Relaxed surfaces of PtRu3 (P-3m1)

Miller indices refer to the conventional cell with roughly a = 2.7 Å, c = 35.0 Å. A slab's termination, or an adsorbate's site, needn't be the most stable one. Unless it was free, the lattice is the bulk crystal's, which may come from another functional.

A (0001) slab (4 Pt and 12 Ru atoms), relaxed in RPBE:
16
Lattice="2.7516 0 0 -1.3758 2.383 0 0 0 47.2728" pbc="T T F"
Pt 0 1.589 7.197
Ru 1.376 0.794 9.493
Ru 0 1.589 11.576
Ru 1.376 0.794 13.736
Ru 0 1.589 15.846
Pt 1.376 0.794 18.148
Ru 0 1.589 20.455
Ru 1.376 0.794 22.558
Ru 0 1.589 24.715
Ru 1.376 0.794 26.818
Pt 0 1.589 29.125
Ru 1.376 0.794 31.427
Ru 0 1.589 33.537
Ru 1.376 0.794 35.697
Ru 0 1.589 37.78
Pt 1.376 0.794 40.076

A (0001) slab with H added as an adsorbate (1 H, 28 Pt and 84 Ru atoms), relaxed in RPBE with the first 56 atoms held:
113
Lattice="-1.3758 7.149 0 -6.8791 2.383 0 0 0 47.2728" pbc="T T F"
Pt -2.752 1.589 5.947
Pt -6.879 3.972 5.947
Pt -4.127 3.972 5.947
Pt -1.376 3.972 5.947
Pt -5.503 6.355 5.947
Pt -2.752 6.355 5.947
Pt -6.879 8.738 5.947
Ru -1.376 0.794 8.243
Ru -5.503 3.177 8.243
Ru -2.752 3.177 8.243
Ru -6.879 5.56 8.243
Ru -4.127 5.56 8.243
Ru -1.376 5.56 8.243
Ru -5.503 7.943 8.243
Ru -2.752 1.589 10.326
Ru -6.879 3.972 10.326
Ru -4.127 3.972 10.326
Ru -1.376 3.972 10.326
Ru -5.503 6.355 10.326
Ru -2.752 6.355 10.326
Ru -6.879 8.738 10.326
Ru -1.376 0.794 12.486
Ru -5.503 3.177 12.486
Ru -2.752 3.177 12.486
Ru -6.879 5.56 12.486
Ru -4.127 5.56 12.486
Ru -1.376 5.56 12.486
Ru -5.503 7.943 12.486
Ru -2.752 1.589 14.596
Ru -6.879 3.972 14.596
Ru -4.127 3.972 14.596
Ru -1.376 3.972 14.596
Ru -5.503 6.355 14.596
Ru -2.752 6.355 14.596
Ru -6.879 8.738 14.596
Pt -1.376 0.794 16.898
Pt -5.503 3.177 16.898
Pt -2.752 3.177 16.898
Pt -6.879 5.56 16.898
Pt -4.127 5.56 16.898
Pt -1.376 5.56 16.898
Pt -5.503 7.943 16.898
Ru -2.752 1.589 19.205
Ru -6.879 3.972 19.205
Ru -4.127 3.972 19.205
Ru -1.376 3.972 19.205
Ru -5.503 6.355 19.205
Ru -2.752 6.355 19.205
Ru -6.879 8.738 19.205
Ru -1.376 0.794 21.308
Ru -5.503 3.177 21.308
Ru -2.752 3.177 21.308
Ru -6.879 5.56 21.308
Ru -4.127 5.56 21.308
Ru -1.376 5.56 21.308
Ru -5.503 7.943 21.308
Ru -2.751 1.589 23.461
Ru -6.879 3.972 23.461
Ru -4.128 3.972 23.461
Ru -1.376 3.972 23.462
Ru -5.503 6.355 23.461
Ru -2.752 6.355 23.461
Ru -6.879 8.738 23.461
Ru -1.376 0.794 25.561
Ru -5.503 3.177 25.56
Ru -2.751 3.177 25.561
Ru -6.879 5.561 25.561
Ru -4.128 5.561 25.561
Ru -1.376 5.56 25.561
Ru -5.503 7.943 25.561
Pt -2.751 1.589 27.871
Pt -6.879 3.971 27.87
Pt -4.128 3.971 27.87
Pt -1.376 3.972 27.871
Pt -5.504 6.355 27.871
Pt -2.752 6.354 27.871
Pt -6.879 8.738 27.87
Ru -1.375 0.794 30.176
Ru -5.503 3.177 30.175
Ru -2.752 3.177 30.176
Ru -6.879 5.56 30.176
Ru -4.128 5.56 30.176
Ru -1.376 5.561 30.176
Ru -5.503 7.944 30.176
Ru -2.751 1.589 32.282
Ru -6.876 3.97 32.281
Ru -4.131 3.97 32.281
Ru -1.376 3.972 32.278
Ru -5.504 6.355 32.282
Ru -2.752 6.354 32.282
Ru -6.879 8.742 32.281
Ru -1.373 0.793 34.433
Ru -2.753 3.175 34.432
Ru -6.876 5.561 34.432
Ru -4.13 5.558 34.433
Ru -1.378 5.563 34.432
Ru -5.504 7.946 34.433
Ru -5.503 3.177 34.456
Ru -2.75 1.586 36.519
Ru -6.902 3.991 36.524
Ru -4.099 3.982 36.524
Ru -1.376 3.972 36.522
Ru -5.502 6.357 36.519
Ru -2.755 6.355 36.519
Ru -6.884 8.708 36.524
Pt -1.382 0.796 38.818
Pt -2.748 3.179 38.822
Pt -6.882 5.563 38.822
Pt -4.123 5.565 38.818
Pt -1.377 5.556 38.822
Pt -5.502 7.937 38.818
Pt -5.503 3.177 38.873
H -5.503 3.177 40.445

A (0001) slab with H added as an adsorbate (1 H, 28 Pt and 84 Ru atoms), relaxed in RPBE with the first 56 atoms held:
113
Lattice="-1.3758 7.149 0 -6.8791 2.383 0 0 0 47.2728" pbc="T T F"
Pt -2.752 1.589 5.947
Pt -6.879 3.972 5.947
Pt -4.127 3.972 5.947
Pt -1.376 3.972 5.947
Pt -5.503 6.355 5.947
Pt -2.752 6.355 5.947
Pt -6.879 8.738 5.947
Ru -1.376 0.794 8.243
Ru -5.503 3.177 8.243
Ru -2.752 3.177 8.243
Ru -6.879 5.56 8.243
Ru -4.127 5.56 8.243
Ru -1.376 5.56 8.243
Ru -5.503 7.943 8.243
Ru -2.752 1.589 10.326
Ru -6.879 3.972 10.326
Ru -4.127 3.972 10.326
Ru -1.376 3.972 10.326
Ru -5.503 6.355 10.326
Ru -2.752 6.355 10.326
Ru -6.879 8.738 10.326
Ru -1.376 0.794 12.486
Ru -5.503 3.177 12.486
Ru -2.752 3.177 12.486
Ru -6.879 5.56 12.486
Ru -4.127 5.56 12.486
Ru -1.376 5.56 12.486
Ru -5.503 7.943 12.486
Ru -2.752 1.589 14.596
Ru -6.879 3.972 14.596
Ru -4.127 3.972 14.596
Ru -1.376 3.972 14.596
Ru -5.503 6.355 14.596
Ru -2.752 6.355 14.596
Ru -6.879 8.738 14.596
Pt -1.376 0.794 16.898
Pt -5.503 3.177 16.898
Pt -2.752 3.177 16.898
Pt -6.879 5.56 16.898
Pt -4.127 5.56 16.898
Pt -1.376 5.56 16.898
Pt -5.503 7.943 16.898
Ru -2.752 1.589 19.205
Ru -6.879 3.972 19.205
Ru -4.127 3.972 19.205
Ru -1.376 3.972 19.205
Ru -5.503 6.355 19.205
Ru -2.752 6.355 19.205
Ru -6.879 8.738 19.205
Ru -1.376 0.794 21.308
Ru -5.503 3.177 21.308
Ru -2.752 3.177 21.308
Ru -6.879 5.56 21.308
Ru -4.127 5.56 21.308
Ru -1.376 5.56 21.308
Ru -5.503 7.943 21.308
Ru -2.752 1.589 23.463
Ru -6.879 3.972 23.462
Ru -4.128 3.972 23.463
Ru -1.376 3.972 23.463
Ru -5.503 6.355 23.462
Ru -2.752 6.355 23.462
Ru -6.879 8.738 23.462
Ru -1.376 0.794 25.562
Ru -5.503 3.177 25.562
Ru -2.752 3.177 25.562
Ru -6.879 5.56 25.562
Ru -4.127 5.56 25.562
Ru -1.376 5.56 25.562
Ru -5.503 7.943 25.562
Pt -2.751 1.588 27.875
Pt -6.879 3.972 27.873
Pt -4.128 3.971 27.875
Pt -1.376 3.972 27.875
Pt -5.503 6.355 27.874
Pt -2.752 6.355 27.873
Pt -6.879 8.738 27.873
Ru -1.376 0.795 30.18
Ru -5.503 3.178 30.18
Ru -2.752 3.177 30.18
Ru -6.879 5.56 30.182
Ru -4.127 5.56 30.182
Ru -1.376 5.56 30.18
Ru -5.503 7.943 30.182
Ru -2.751 1.588 32.286
Ru -6.879 3.971 32.286
Ru -4.128 3.972 32.286
Ru -1.375 3.972 32.286
Ru -5.503 6.355 32.288
Ru -2.751 6.355 32.286
Ru -6.88 8.738 32.286
Ru -1.374 0.794 34.444
Ru -5.504 3.176 34.444
Ru -2.752 3.177 34.44
Ru -6.879 5.559 34.444
Ru -4.127 5.561 34.444
Ru -1.376 5.562 34.444
Ru -5.504 7.943 34.444
Ru -2.753 1.591 36.527
Ru -6.878 3.974 36.523
Ru -4.125 3.972 36.527
Ru -1.377 3.97 36.527
Ru -5.503 6.355 36.524
Ru -2.754 6.354 36.523
Ru -6.878 8.736 36.523
Pt -2.752 3.177 38.827
Pt -6.879 5.574 38.829
Pt -4.139 5.553 38.829
Pt -5.491 7.937 38.829
Pt -1.396 0.806 38.865
Pt -5.483 3.19 38.865
Pt -1.375 5.537 38.865
H 0 0 39.823

A (0001) slab with H added as an adsorbate (1 H, 28 Pt and 84 Ru atoms), relaxed in RPBE with the first 56 atoms held:
113
Lattice="-1.3758 7.149 0 -6.8791 2.383 0 0 0 47.2728" pbc="T T F"
Pt -2.752 1.589 5.947
Pt -6.879 3.972 5.947
Pt -4.127 3.972 5.947
Pt -1.376 3.972 5.947
Pt -5.503 6.355 5.947
Pt -2.752 6.355 5.947
Pt -6.879 8.738 5.947
Ru -1.376 0.794 8.243
Ru -5.503 3.177 8.243
Ru -2.752 3.177 8.243
Ru -6.879 5.56 8.243
Ru -4.127 5.56 8.243
Ru -1.376 5.56 8.243
Ru -5.503 7.943 8.243
Ru -2.752 1.589 10.326
Ru -6.879 3.972 10.326
Ru -4.127 3.972 10.326
Ru -1.376 3.972 10.326
Ru -5.503 6.355 10.326
Ru -2.752 6.355 10.326
Ru -6.879 8.738 10.326
Ru -1.376 0.794 12.486
Ru -5.503 3.177 12.486
Ru -2.752 3.177 12.486
Ru -6.879 5.56 12.486
Ru -4.127 5.56 12.486
Ru -1.376 5.56 12.486
Ru -5.503 7.943 12.486
Ru -2.752 1.589 14.596
Ru -6.879 3.972 14.596
Ru -4.127 3.972 14.596
Ru -1.376 3.972 14.596
Ru -5.503 6.355 14.596
Ru -2.752 6.355 14.596
Ru -6.879 8.738 14.596
Pt -1.376 0.794 16.898
Pt -5.503 3.177 16.898
Pt -2.752 3.177 16.898
Pt -6.879 5.56 16.898
Pt -4.127 5.56 16.898
Pt -1.376 5.56 16.898
Pt -5.503 7.943 16.898
Ru -2.752 1.589 19.205
Ru -6.879 3.972 19.205
Ru -4.127 3.972 19.205
Ru -1.376 3.972 19.205
Ru -5.503 6.355 19.205
Ru -2.752 6.355 19.205
Ru -6.879 8.738 19.205
Ru -1.376 0.794 21.308
Ru -5.503 3.177 21.308
Ru -2.752 3.177 21.308
Ru -6.879 5.56 21.308
Ru -4.127 5.56 21.308
Ru -1.376 5.56 21.308
Ru -5.503 7.943 21.308
Ru -2.752 1.589 23.463
Ru -6.879 3.972 23.464
Ru -4.128 3.972 23.464
Ru -1.376 3.972 23.463
Ru -5.503 6.355 23.464
Ru -2.752 6.355 23.463
Ru -6.879 8.738 23.463
Ru -1.376 0.794 25.564
Ru -5.503 3.177 25.564
Ru -2.752 3.177 25.564
Ru -6.879 5.56 25.564
Ru -4.127 5.56 25.564
Ru -1.376 5.56 25.563
Ru -5.503 7.943 25.564
Pt -2.752 1.589 27.877
Pt -6.879 3.971 27.878
Pt -4.127 3.972 27.878
Pt -1.376 3.972 27.878
Pt -5.504 6.355 27.878
Pt -2.751 6.355 27.878
Pt -6.879 8.737 27.878
Ru -1.376 0.794 30.187
Ru -5.503 3.177 30.187
Ru -2.752 3.177 30.187
Ru -6.879 5.561 30.187
Ru -4.127 5.56 30.187
Ru -1.376 5.56 30.187
Ru -5.503 7.943 30.187
Ru -2.752 1.589 32.294
Ru -6.88 3.971 32.293
Ru -4.126 3.971 32.293
Ru -1.377 3.972 32.295
Ru -5.504 6.356 32.293
Ru -2.751 6.355 32.295
Ru -6.879 8.737 32.295
Ru -5.503 3.177 34.448
Ru -6.879 5.56 34.448
Ru -4.128 5.561 34.448
Ru -1.377 0.795 34.455
Ru -2.752 3.176 34.455
Ru -1.376 5.56 34.453
Ru -5.502 7.944 34.455
Ru -2.752 1.589 36.533
Ru -6.876 3.971 36.533
Ru -4.129 3.975 36.533
Ru -1.375 3.972 36.532
Ru -5.505 6.352 36.533
Ru -2.751 6.354 36.532
Ru -6.88 8.738 36.532
Pt -5.519 3.183 38.836
Pt -4.124 5.544 38.836
Pt -6.867 5.571 38.836
Pt -1.376 5.56 38.84
Pt -1.358 0.784 38.885
Pt -2.752 3.198 38.885
Pt -5.521 7.933 38.885
H -2.752 1.589 39.837
